Relaxed structures from a DFT study of Ti substituting for Al at the (112)[1-10] symmetric tilt grain boundary in θ-CuAl2

They can include metastable forms and reference structures, such as a clean host or a free molecule. Learned potentials proposed many of the starting structures, and made any amorphous part.

A periodic cell (Al91Cu46Ti), relaxed in r2SCAN with the first 26 atoms held:
138
Lattice="8.4873 4.8752 0 0 9.7504 0 0 0 24.1337" pbc="T T T"
Cu 2.206 10.492 0.028
Al 5.259 6.214 0.235
Cu 5.397 8.657 0.212
Al 5.373 11.349 0.301
Al 1.018 3.475 0.866
Al 1.043 8.431 1.056
Cu 7.33 7.245 1.544
Cu 3.241 7.186 1.645
Cu 7.439 12.091 1.563
Cu 3.236 2.311 1.651
Al 3.938 4.649 1.85
Al 6.684 4.675 1.794
Al 3.839 9.618 1.832
Al 6.823 9.653 1.849
Cu 1.075 7.252 22.241
Cu 5.279 7.357 22.188
Al 4.603 9.841 22.171
Cu 5.276 12.266 22.185
Cu 1.073 2.346 22.286
Al 7.438 8.477 22.813
Al 7.352 13.242 23.09
Al 3.236 3.047 23.456
Al 3.141 7.976 23.458
Al 8.261 5.855 23.911
Al 8.46 10.733 23.936
Cu 2.489 5.522 24.067
Al 1.091 1.108 2.417
Al 1.131 5.882 2.392
Al 5.327 7.296 3.092
Al 5.348 12.131 3.077
Al 2.429 3.534 3.829
Cu 3.233 6.01 3.812
Cu 7.459 6.043 3.754
Al 2.442 8.413 3.834
Al 8.258 8.43 3.785
Cu 3.228 10.895 3.843
Cu 7.495 10.937 3.802
Al 8.263 13.338 3.776
Al 5.372 4.735 4.461
Al 5.355 9.613 4.47
Al 1.107 1.238 5.237
Al 1.126 6.108 5.236
Al 4.018 2.382 5.902
Cu 3.251 4.814 5.888
Cu 7.503 4.854 5.868
Al 4.007 7.251 5.896
Al 6.725 7.282 5.875
Cu 3.229 9.703 5.921
Cu 7.483 9.721 5.861
Al 6.731 12.173 5.892
Al 1.122 3.595 6.542
Al 1.112 8.444 6.565
Al 5.397 4.917 7.282
Al 5.356 9.777 7.294
Cu 7.489 8.531 7.945
Cu 3.289 3.648 7.979
Al 2.46 6.052 7.982
Al 8.303 6.158 7.979
Cu 3.243 8.46 7.971
Al 2.471 10.969 8.025
Al 8.276 11.014 7.952
Cu 7.501 13.416 7.98
Al 5.382 7.237 8.615
Al 5.413 12.128 8.602
Al 1.145 3.637 9.333
Al 1.138 8.684 9.383
Al 6.727 9.856 9.85
Al 6.979 5.013 9.992
Al 3.898 9.705 9.997
Cu 3.332 2.434 10.076
Al 4.059 4.809 10.058
Cu 3.245 7.22 10.078
Cu 7.425 7.415 10.183
Cu 7.415 12.233 10.212
Al 1.07 6.144 10.706
Ti 1.279 1.279 11.03
Al 5.332 6.745 11.361
Al 5.256 11.511 11.418
Al 0.138 3.868 11.82
Al 0.15 8.728 11.883
Cu 6.115 4.097 12.033
Cu 6.093 9.118 12.067
Al 3.053 8.478 12.211
Al 3.118 3.288 12.343
Cu 3.102 6.014 12.267
Al 7.502 6.202 12.899
Al 7.485 11.147 12.937
Cu 1.053 2.556 13.638
Cu 1.114 7.377 13.654
Cu 5.238 7.431 13.688
Cu 5.227 12.301 13.736
Al 1.724 9.981 13.828
Al 1.663 4.996 13.906
Al 4.627 5.019 13.893
Al 4.502 9.953 13.899
Al 7.346 8.696 14.438
Al 7.349 13.579 14.448
Al 3.136 2.501 15.148
Al 3.145 7.352 15.126
Al 0.208 1.312 15.845
Cu 0.988 3.696 15.845
Al 0.211 6.202 15.836
Cu 1.001 8.608 15.797
Cu 5.249 3.749 15.898
Al 6.027 6.225 15.891
Cu 5.236 8.614 15.868
Al 6.038 11.088 15.872
Al 3.124 5.03 16.532
Al 3.118 9.887 16.51
Al 7.354 8.537 17.273
Al 7.373 13.411 17.276
Al 1.771 2.469 17.926
Cu 1 4.915 17.915
Al 1.759 7.349 17.916
Cu 1.004 9.783 17.907
Cu 5.244 4.937 17.976
Al 4.471 7.376 17.961
Cu 5.243 9.818 17.963
Al 4.48 12.252 17.959
Al 7.373 6.189 18.581
Al 7.374 11.061 18.582
Al 3.123 9.72 19.349
Al 3.124 4.853 19.363
Cu 0.998 1.233 20.006
Al 0.198 3.614 19.986
Al 6.037 3.679 20.048
Cu 0.998 6.11 20.008
Al 0.214 8.494 19.993
Cu 5.253 6.149 20.052
Al 6.021 8.563 20.059
Cu 5.254 11.01 20.062
Al 3.125 2.498 20.685
Al 3.126 7.388 20.683
Al 7.381 5.938 21.375
Al 7.394 10.928 21.395
Al 1.725 4.748 21.906
Al 1.759 9.656 21.918
Al 4.548 4.927 22.081

A periodic cell (Al91Cu46Ti), relaxed in r2SCAN with the first 26 atoms held:
138
Lattice="8.4873 4.8752 0 0 9.7504 0 0 0 24.1337" pbc="T T T"
Cu 2.206 10.492 0.028
Al 5.259 6.214 0.235
Cu 5.397 8.657 0.212
Al 5.373 11.349 0.301
Al 1.018 3.475 0.866
Al 1.043 8.431 1.056
Cu 7.33 7.245 1.544
Cu 3.241 7.186 1.645
Cu 7.439 12.091 1.563
Cu 3.236 2.311 1.651
Al 3.938 4.649 1.85
Al 6.684 4.675 1.794
Al 3.839 9.618 1.832
Al 6.823 9.653 1.849
Cu 1.075 7.252 22.241
Cu 5.279 7.357 22.188
Al 4.603 9.841 22.171
Cu 5.276 12.266 22.185
Cu 1.073 2.346 22.286
Al 7.438 8.477 22.813
Al 7.352 13.242 23.09
Al 3.236 3.047 23.456
Al 3.141 7.976 23.458
Al 8.261 5.855 23.911
Al 8.46 10.733 23.936
Cu 2.489 5.522 24.067
Al 1.09 1.103 2.403
Al 1.133 5.881 2.391
Al 5.325 7.287 3.086
Al 5.347 12.124 3.075
Cu 7.46 6.036 3.735
Al 2.423 3.535 3.826
Cu 3.233 6.003 3.812
Al 2.45 8.402 3.823
Al 8.254 8.423 3.772
Cu 3.225 10.892 3.832
Cu 7.491 10.926 3.792
Al 8.267 13.321 3.757
Al 5.355 4.731 4.449
Al 5.354 9.603 4.465
Al 1.103 1.205 5.216
Al 1.123 6.082 5.221
Cu 7.487 4.814 5.821
Cu 7.484 9.705 5.846
Al 4.008 2.371 5.899
Cu 3.237 4.799 5.894
Al 4.009 7.239 5.906
Al 6.705 7.262 5.851
Cu 3.238 9.68 5.893
Al 6.711 12.141 5.865
Al 1.135 3.569 6.518
Al 1.107 8.428 6.507
Al 5.371 4.881 7.244
Al 5.358 9.748 7.294
Al 8.335 6.077 7.848
Cu 7.513 8.507 7.897
Al 8.247 10.975 7.946
Cu 7.483 13.367 7.942
Cu 3.251 3.626 8.006
Al 2.432 6.048 7.991
Cu 3.223 8.466 7.976
Al 2.506 10.934 7.98
Al 5.361 7.223 8.602
Al 5.371 12.106 8.606
Al 1.109 8.635 9.286
Al 1.13 3.7 9.352
Al 6.747 4.943 9.856
Cu 7.584 7.252 9.95
Al 6.726 9.75 9.891
Cu 3.226 2.369 10.104
Al 3.958 4.829 10.12
Cu 3.167 7.263 10.121
Al 3.967 9.659 10.06
Cu 7.431 12.221 10.198
Al 1.016 6.049 10.789
Al 1.179 1.377 11.052
Al 5.247 11.713 11.345
Ti 5.484 6.834 11.362
Al 0.287 8.719 11.803
Al 8.168 8.555 11.915
Cu 6.36 4.127 12.122
Cu 5.764 9.386 12.149
Cu 3.075 5.925 12.251
Al 3.095 3.294 12.368
Al 3.25 8.366 12.369
Al 7.458 11.194 12.852
Al 7.37 6.142 13.277
Cu 1.012 2.505 13.616
Cu 1.159 7.363 13.629
Al 1.449 4.941 13.726
Cu 5.231 12.31 13.719
Al 4.727 5.081 13.802
Cu 5.244 7.548 13.805
Al 1.697 9.912 13.839
Al 4.368 10.031 14.086
Al 7.31 8.851 14.529
Al 7.397 13.447 14.494
Al 3.11 2.53 15.138
Al 3.148 7.356 15.224
Al 0.209 1.312 15.842
Cu 0.998 3.719 15.833
Al 0.257 6.192 15.84
Cu 1.005 8.588 15.831
Cu 5.232 3.771 15.879
Al 6.003 6.25 15.93
Al 6.072 11.133 15.938
Cu 5.238 8.662 15.957
Al 3.13 5.019 16.522
Al 3.102 9.927 16.58
Al 7.375 8.554 17.324
Al 7.365 13.419 17.292
Al 1.776 2.479 17.934
Cu 1.018 4.913 17.93
Al 1.765 7.357 17.928
Cu 0.993 9.792 17.923
Cu 5.248 4.949 17.978
Al 4.47 7.398 18.005
Cu 5.248 9.849 18.01
Al 4.479 12.279 17.985
Al 7.371 6.199 18.589
Al 7.385 11.077 18.607
Al 3.132 4.849 19.368
Al 3.119 9.735 19.382
Cu 0.994 1.239 20.014
Al 0.202 3.618 19.993
Cu 1.004 6.118 20.011
Al 0.21 8.502 20.003
Al 6.031 3.688 20.055
Cu 5.257 6.156 20.06
Al 6.029 8.576 20.08
Cu 5.256 11.023 20.087
Al 3.122 2.507 20.695
Al 3.128 7.393 20.69
Al 7.381 5.932 21.382
Al 7.396 10.921 21.406
Al 1.727 4.749 21.91
Al 1.751 9.656 21.924
Al 4.537 4.928 22.081

A slab (Al91Cu46Ti), relaxed in r2SCAN with the first 26 atoms held:
138
Lattice="8.4873 4.8752 0 0 9.7504 0 0 0 36.73" pbc="T T F"
Al 4.653 9.861 16.33
Cu 5.326 12.283 16.344
Cu 1.134 2.365 16.442
Cu 1.128 7.278 16.404
Cu 5.34 7.372 16.353
Al 7.498 8.501 16.944
Al 7.402 13.268 17.236
Al 3.289 3.054 17.622
Al 3.202 7.982 17.62
Al 0.022 5.878 18.091
Al 8.321 5.877 18.073
Cu 2.542 5.522 18.235
Cu 2.274 10.495 18.33
Al 5.314 6.227 18.544
Cu 5.461 8.673 18.502
Al 5.428 11.358 18.605
Al 1.071 3.484 19.176
Al 1.094 8.432 19.334
Cu 7.394 7.242 19.864
Cu 7.496 12.094 19.878
Cu 3.29 2.313 19.969
Cu 3.291 7.186 19.957
Al 6.75 4.679 20.083
Al 3.899 9.619 20.14
Al 6.899 9.654 20.135
Al 3.986 4.658 20.159
Al 3.204 8.313 6.544
Al 3.199 3.479 6.977
Cu 3.198 6.04 7.178
Al 7.554 6.229 7.545
Al 7.322 11.1 7.539
Al 1.127 4.961 7.66
Al 5.258 4.966 7.693
Cu 1.132 7.434 7.792
Cu 5.269 7.441 7.808
Cu 1.137 2.537 7.921
Cu 5.263 12.292 7.933
Al 1.749 9.943 7.955
Al 4.638 9.948 7.98
Al 7.39 8.647 8.605
Al 7.49 13.517 8.596
Al 3.202 7.391 9.349
Al 3.204 2.398 9.472
Cu 1.094 3.788 10.005
Cu 5.313 3.793 10.027
Al 0.333 6.219 10.023
Al 6.064 6.236 10.046
Cu 1.067 8.613 10.009
Cu 5.325 8.624 10.043
Al 0.315 1.346 10.063
Al 6.085 11.107 10.082
Al 3.201 5.056 10.682
Al 3.194 9.83 10.711
Al 7.44 8.578 11.437
Al 7.439 13.451 11.436
Al 1.837 2.513 12.097
Cu 1.075 4.945 12.103
Cu 5.318 4.961 12.132
Al 1.841 7.388 12.088
Al 4.54 7.402 12.115
Cu 1.065 9.82 12.104
Cu 5.321 9.84 12.148
Al 4.559 12.283 12.121
Al 7.441 6.225 12.748
Al 7.44 11.099 12.753
Al 3.196 4.884 13.523
Al 3.19 9.727 13.52
Cu 1.067 1.268 14.181
Al 0.257 3.644 14.15
Al 6.099 3.705 14.212
Cu 1.058 6.145 14.174
Cu 5.325 6.172 14.213
Al 0.273 8.526 14.164
Al 6.086 8.586 14.228
Cu 5.315 11.037 14.23
Al 3.188 2.526 14.851
Al 3.192 7.404 14.863
Al 7.442 5.949 15.544
Al 7.451 10.953 15.56
Al 1.782 4.775 16.07
Al 1.818 9.68 16.084
Al 4.597 4.947 16.241
Al 1.144 1.101 20.706
Al 1.187 5.906 20.709
Al 5.369 7.289 21.389
Al 5.405 12.134 21.381
Cu 7.497 6.054 22.032
Al 2.492 8.412 22.149
Al 8.303 8.432 22.109
Cu 7.546 10.922 22.098
Al 8.32 13.321 22.067
Al 2.47 3.553 22.16
Cu 3.276 6.013 22.151
Cu 3.278 10.912 22.155
Al 5.367 4.749 22.75
Al 5.412 9.612 22.721
Al 1.134 1.212 23.512
Al 1.153 6.146 23.558
Cu 7.499 4.828 24.084
Al 6.688 12.142 24.126
Al 6.765 7.267 24.171
Cu 3.254 9.689 24.21
Cu 7.551 9.729 24.198
Al 3.95 2.401 24.284
Cu 3.226 4.843 24.28
Al 4.036 7.268 24.277
Al 1.147 3.553 24.921
Al 1.155 8.465 24.913
Al 5.367 9.801 25.437
Al 5.364 4.91 25.535
Cu 7.439 13.335 26.146
Al 8.371 6.061 26.177
Cu 7.551 8.468 26.266
Al 8.324 11.034 26.339
Cu 3.173 3.649 26.413
Al 2.541 6.185 26.445
Cu 3.32 8.545 26.383
Al 2.536 10.921 26.425
Al 5.354 7.234 27.031
Al 5.267 12.201 27.01
Ti 1.022 8.639 27.741
Al 6.29 9.841 27.82
Al 1.056 3.739 27.904
Al 6.68 4.979 27.911
Cu 7.303 12.112 28.519
Al 3.52 4.861 28.641
Cu 7.365 7.469 28.573
Cu 3.268 2.431 28.654
Cu 3.342 7.285 28.675
Al 3.385 9.701 28.758
Al 0.957 1.272 28.944
Al 1.081 6.236 29.019
Cu 5.429 3.746 29.642
Cu 5.38 8.62 29.707
Al 5.479 6.229 29.903
Al 5.308 11.128 29.961
Al 7.648 9.59 30.073
Al 7.819 14.011 30.152

A slab (Al91Cu46Ti), relaxed in r2SCAN with the first 26 atoms held:
138
Lattice="8.4873 4.8752 0 0 9.7504 0 0 0 36.73" pbc="T T F"
Al 4.653 9.861 16.33
Cu 5.326 12.283 16.344
Cu 1.134 2.365 16.442
Cu 1.128 7.278 16.404
Cu 5.34 7.372 16.353
Al 7.498 8.501 16.944
Al 7.402 13.268 17.236
Al 3.289 3.054 17.622
Al 3.202 7.982 17.62
Al 0.022 5.878 18.091
Al 8.321 5.877 18.073
Cu 2.542 5.522 18.235
Cu 2.274 10.495 18.33
Al 5.314 6.227 18.544
Cu 5.461 8.673 18.502
Al 5.428 11.358 18.605
Al 1.071 3.484 19.176
Al 1.094 8.432 19.334
Cu 7.394 7.242 19.864
Cu 7.496 12.094 19.878
Cu 3.29 2.313 19.969
Cu 3.291 7.186 19.957
Al 6.75 4.679 20.083
Al 3.899 9.619 20.14
Al 6.899 9.654 20.135
Al 3.986 4.658 20.159
Al 3.211 8.229 6.543
Cu 3.206 5.954 7.173
Al 1.024 4.919 7.368
Al 5.384 4.924 7.405
Al 7.568 6.234 7.401
Al 7.329 11.107 7.409
Cu 1.146 7.381 7.726
Cu 5.271 7.388 7.741
Al 1.682 9.924 7.806
Al 4.729 9.922 7.829
Cu 1.082 2.506 7.908
Cu 5.328 12.259 7.932
Al 3.202 3.671 8.051
Al 7.374 8.638 8.544
Al 7.528 13.511 8.543
Al 3.212 7.115 9.326
Ti 3.212 11.471 9.785
Al 0.367 6.153 9.907
Al 6.054 6.165 9.936
Cu 1.128 8.592 9.927
Al 0.299 1.301 10.012
Cu 1.092 3.719 9.955
Cu 5.331 3.727 9.977
Cu 5.29 8.598 9.956
Al 6.123 11.062 10.037
Al 3.207 4.767 10.717
Al 3.205 9.208 11.045
Al 7.429 8.579 11.366
Al 7.467 13.456 11.367
Al 1.852 2.518 12.111
Cu 1.059 4.924 12.06
Cu 5.346 4.936 12.094
Al 1.774 7.293 12.086
Al 4.625 7.304 12.115
Cu 1.087 9.808 12.083
Cu 5.318 9.821 12.125
Al 4.562 12.285 12.127
Al 7.455 6.218 12.705
Al 7.436 11.096 12.708
Al 3.201 4.883 13.523
Al 3.207 9.719 13.667
Al 0.263 3.648 14.131
Cu 1.072 1.267 14.169
Al 6.102 3.703 14.199
Cu 1.058 6.135 14.164
Cu 5.329 6.163 14.205
Al 0.269 8.525 14.158
Al 6.1 8.585 14.229
Cu 5.322 11.039 14.215
Al 3.191 2.531 14.847
Al 3.192 7.383 14.898
Al 7.455 5.97 15.524
Al 7.447 10.963 15.543
Al 1.773 4.775 16.075
Al 1.783 9.676 16.108
Al 4.611 4.946 16.246
Al 1.146 1.105 20.708
Al 1.186 5.897 20.695
Al 5.378 7.29 21.396
Al 5.402 12.126 21.386
Cu 7.511 6.037 22.041
Al 2.466 3.541 22.135
Cu 3.275 6.014 22.136
Al 2.487 8.416 22.136
Al 8.302 8.423 22.087
Cu 7.55 10.929 22.091
Al 8.312 13.327 22.068
Cu 3.272 10.902 22.161
Al 5.394 4.734 22.741
Al 5.397 9.605 22.742
Al 1.136 1.23 23.542
Al 1.154 6.108 23.552
Cu 7.524 4.835 24.132
Cu 7.527 9.705 24.149
Cu 3.244 4.811 24.218
Al 6.741 7.262 24.15
Cu 3.245 9.689 24.222
Al 6.744 12.141 24.153
Al 4.003 2.394 24.259
Al 4.002 7.267 24.252
Al 1.146 3.571 24.91
Al 1.146 8.449 24.908
Al 5.361 4.921 25.49
Al 5.361 9.793 25.488
Al 8.348 6.106 26.234
Cu 7.501 8.461 26.22
Al 8.345 10.982 26.244
Cu 7.503 13.341 26.212
Cu 3.228 3.639 26.362
Al 2.527 6.095 26.351
Cu 3.233 8.514 26.361
Al 2.53 10.969 26.355
Al 5.309 7.293 26.994
Al 5.309 12.173 26.991
Al 1.04 3.644 27.784
Al 1.04 8.518 27.778
Al 6.483 5.004 27.852
Al 6.469 9.878 27.852
Cu 7.356 7.36 28.544
Cu 7.355 12.23 28.54
Cu 3.258 2.389 28.595
Al 3.434 4.829 28.61
Cu 3.257 7.264 28.593
Al 3.429 9.703 28.619
Al 1.002 1.218 28.953
Al 1.006 6.096 28.956
Cu 5.364 3.728 29.609
Cu 5.361 8.604 29.615
Al 5.339 6.232 29.932
Al 5.335 11.108 29.939
Al 7.637 4.586 30.199
Al 7.632 9.48 30.199

A slab (Al91Cu46Ti), relaxed in r2SCAN with the first 26 atoms held:
138
Lattice="8.4873 4.8752 0 0 9.7504 0 0 0 36.73" pbc="T T F"
Al 4.653 9.861 16.33
Cu 5.326 12.283 16.344
Cu 1.134 2.365 16.442
Cu 1.128 7.278 16.404
Cu 5.34 7.372 16.353
Al 7.498 8.501 16.944
Al 7.402 13.268 17.236
Al 3.289 3.054 17.622
Al 3.202 7.982 17.62
Al 0.022 5.878 18.091
Al 8.321 5.877 18.073
Cu 2.542 5.522 18.235
Cu 2.274 10.495 18.33
Al 5.314 6.227 18.544
Cu 5.461 8.673 18.502
Al 5.428 11.358 18.605
Al 1.071 3.484 19.176
Al 1.094 8.432 19.334
Cu 7.394 7.242 19.864
Cu 7.496 12.094 19.878
Cu 3.29 2.313 19.969
Cu 3.291 7.186 19.957
Al 6.75 4.679 20.083
Al 3.899 9.619 20.14
Al 6.899 9.654 20.135
Al 3.986 4.658 20.159
Al 3.18 8.299 6.532
Al 3.143 3.475 6.965
Cu 3.188 6.031 7.194
Al 7.51 6.243 7.484
Al 7.308 11.202 7.511
Al 5.254 4.937 7.61
Al 1.079 4.982 7.577
Cu 1.137 7.435 7.756
Cu 5.242 7.464 7.754
Cu 1.087 2.555 7.875
Al 1.579 9.904 7.856
Cu 5.194 12.301 7.92
Al 4.514 9.983 7.981
Al 7.353 8.69 8.482
Ti 7.477 13.593 8.731
Al 3.228 7.405 9.326
Al 3.133 2.38 9.426
Cu 1.032 3.804 9.946
Al 0.308 1.305 10.029
Cu 5.221 3.792 10.048
Al 6.042 6.175 9.996
Al 0.334 6.294 9.972
Cu 1.154 8.628 10.049
Cu 5.361 8.626 9.99
Al 6.072 11.176 10.038
Al 3.161 5.051 10.667
Al 3.225 9.835 10.72
Al 7.436 8.561 11.397
Al 7.429 13.457 11.479
Al 1.785 2.523 12.07
Cu 1.049 4.969 12.053
Cu 5.285 4.959 12.143
Al 1.894 7.388 12.099
Al 4.587 7.408 12.092
Cu 1.08 9.824 12.125
Cu 5.335 9.859 12.106
Al 4.492 12.278 12.125
Al 7.431 6.223 12.763
Al 7.436 11.103 12.756
Al 3.168 4.896 13.521
Al 3.21 9.748 13.527
Al 0.253 3.657 14.127
Cu 1.072 1.281 14.187
Al 6.093 3.704 14.202
Cu 1.058 6.144 14.167
Cu 5.309 6.177 14.216
Al 0.263 8.527 14.157
Al 6.081 8.59 14.209
Cu 5.31 11.035 14.227
Al 3.189 2.536 14.85
Al 3.185 7.41 14.858
Al 7.439 5.939 15.538
Al 7.451 10.961 15.549
Al 1.775 4.772 16.068
Al 1.804 9.679 16.09
Al 4.599 4.946 16.247
Al 1.142 1.104 20.708
Al 1.184 5.895 20.693
Al 5.376 7.289 21.395
Al 5.402 12.124 21.385
Cu 7.508 6.039 22.044
Al 2.464 3.542 22.135
Cu 3.274 6.016 22.137
Al 2.485 8.416 22.135
Al 8.3 8.425 22.091
Cu 7.549 10.93 22.093
Al 8.309 13.328 22.07
Cu 3.27 10.902 22.158
Al 5.394 4.733 22.739
Al 5.396 9.607 22.741
Al 1.133 1.23 23.54
Al 1.152 6.109 23.552
Cu 7.522 4.835 24.134
Cu 3.243 4.812 24.216
Al 6.74 7.263 24.151
Cu 3.242 9.691 24.222
Cu 7.524 9.707 24.152
Al 6.739 12.142 24.152
Al 4.002 2.394 24.256
Al 4 7.269 24.252
Al 1.143 3.571 24.909
Al 1.144 8.45 24.907
Al 5.358 4.92 25.487
Al 5.357 9.796 25.49
Al 8.346 6.106 26.237
Cu 7.5 8.461 26.222
Al 8.343 10.983 26.244
Cu 7.501 13.342 26.212
Cu 3.227 3.639 26.359
Al 2.525 6.095 26.35
Cu 3.23 8.514 26.359
Al 2.529 10.969 26.356
Al 5.306 7.295 26.994
Al 5.307 12.175 26.993
Al 1.04 3.644 27.783
Al 6.474 5.005 27.849
Al 1.039 8.52 27.778
Al 6.467 9.88 27.853
Cu 7.354 7.357 28.544
Cu 7.355 12.232 28.539
Cu 3.257 2.39 28.596
Al 3.433 4.83 28.608
Cu 3.254 7.265 28.593
Al 3.431 9.703 28.617
Al 1.004 1.219 28.954
Al 1.004 6.096 28.954
Cu 5.361 3.729 29.609
Cu 5.361 8.604 29.616
Al 5.335 6.232 29.933
Al 5.335 11.109 29.939
Al 7.636 4.591 30.193
Al 7.632 9.479 30.198

A slab (Al91Cu46Ti, net moment 1.1 μB), relaxed in r2SCAN with the first 26 atoms held:
138
Lattice="8.4873 4.8752 0 0 9.7504 0 0 0 36.73" pbc="T T F"
Al 4.653 9.861 16.33
Cu 5.326 12.283 16.344
Cu 1.134 2.365 16.442
Cu 1.128 7.278 16.404
Cu 5.34 7.372 16.353
Al 7.498 8.501 16.944
Al 7.402 13.268 17.236
Al 3.289 3.054 17.622
Al 3.202 7.982 17.62
Al 0.022 5.878 18.091
Al 8.321 5.877 18.073
Cu 2.542 5.522 18.235
Cu 2.274 10.495 18.33
Al 5.314 6.227 18.544
Cu 5.461 8.673 18.502
Al 5.428 11.358 18.605
Al 1.071 3.484 19.176
Al 1.094 8.432 19.334
Cu 7.394 7.242 19.864
Cu 7.496 12.094 19.878
Cu 3.29 2.313 19.969
Cu 3.291 7.186 19.957
Al 6.75 4.679 20.083
Al 3.899 9.619 20.14
Al 6.899 9.654 20.135
Al 3.986 4.658 20.159
Al 3.18 8.256 6.466
Al 3.217 3.461 6.981
Cu 3.21 6.005 7.172
Al 7.6 6.083 7.506
Al 1.131 4.873 7.643
Ti 7.124 10.722 7.614
Al 5.275 4.952 7.688
Cu 5.316 7.476 7.744
Cu 1.097 7.318 7.771
Cu 1.19 2.438 7.9
Al 1.652 9.805 7.891
Al 4.41 9.966 8.031
Cu 5.194 12.281 7.961
Al 7.462 13.308 8.531
Al 7.506 8.379 8.746
Al 3.209 7.446 9.265
Al 3.191 2.422 9.523
Cu 1.133 3.735 10.043
Cu 5.282 3.825 10.024
Al 0.259 6.177 9.966
Al 6.062 6.231 10.025
Cu 1.042 8.583 9.993
Cu 5.359 8.642 10.005
Al 0.342 1.305 10.056
Al 6.042 11.135 10.091
Al 3.182 5.116 10.653
Al 3.195 9.804 10.711
Al 7.428 13.453 11.414
Al 7.446 8.547 11.499
Al 1.857 2.501 12.129
Cu 1.065 4.955 12.089
Cu 5.311 4.981 12.123
Al 1.819 7.37 12.061
Al 4.529 7.416 12.106
Cu 1.07 9.8 12.1
Cu 5.325 9.835 12.143
Al 4.564 12.293 12.132
Al 7.437 11.104 12.74
Al 7.444 6.201 12.756
Al 3.184 4.894 13.513
Al 3.199 9.723 13.516
Cu 1.071 1.256 14.182
Al 0.263 3.641 14.154
Al 6.095 3.711 14.207
Cu 1.052 6.144 14.176
Cu 5.313 6.171 14.215
Al 0.27 8.52 14.158
Al 6.084 8.584 14.228
Cu 5.315 11.037 14.23
Al 3.186 2.529 14.847
Al 3.186 7.402 14.861
Al 7.441 5.953 15.538
Al 7.449 10.952 15.556
Al 1.78 4.776 16.07
Al 1.81 9.678 16.088
Al 4.597 4.946 16.244
Al 1.144 1.102 20.709
Al 1.185 5.894 20.692
Al 5.376 7.288 21.395
Al 5.402 12.125 21.388
Cu 7.509 6.038 22.043
Al 2.464 3.541 22.135
Cu 3.274 6.016 22.136
Al 2.487 8.416 22.135
Al 8.3 8.425 22.089
Cu 7.551 10.93 22.092
Al 8.311 13.327 22.07
Cu 3.27 10.902 22.159
Al 5.394 4.735 22.739
Al 5.397 9.606 22.74
Al 1.135 1.229 23.542
Al 1.153 6.108 23.551
Cu 7.523 4.835 24.134
Cu 3.242 4.81 24.215
Al 6.739 7.262 24.15
Cu 3.243 9.69 24.222
Cu 7.526 9.706 24.151
Al 6.741 12.141 24.151
Al 4.002 2.394 24.256
Al 4 7.267 24.251
Al 1.144 3.569 24.908
Al 1.146 8.45 24.908
Al 5.358 4.919 25.486
Al 5.359 9.793 25.487
Al 8.347 6.105 26.237
Cu 7.5 8.461 26.22
Al 8.344 10.981 26.242
Cu 7.503 13.34 26.211
Al 2.526 6.094 26.35
Cu 3.227 3.638 26.359
Cu 3.232 8.514 26.36
Al 2.531 10.968 26.356
Al 5.307 7.293 26.991
Al 5.308 12.173 26.989
Al 1.04 3.643 27.782
Al 6.474 5.003 27.848
Al 1.039 8.519 27.779
Al 6.467 9.879 27.851
Cu 7.355 7.355 28.541
Cu 7.355 12.229 28.536
Cu 3.259 2.388 28.595
Al 3.434 4.827 28.608
Cu 3.256 7.263 28.592
Al 3.429 9.701 28.619
Al 1.005 1.219 28.954
Al 1.005 6.094 28.953
Cu 5.363 3.726 29.608
Cu 5.361 8.601 29.613
Al 5.338 6.23 29.931
Al 5.337 11.106 29.939
Al 7.64 4.585 30.187
Al 7.633 9.475 30.195
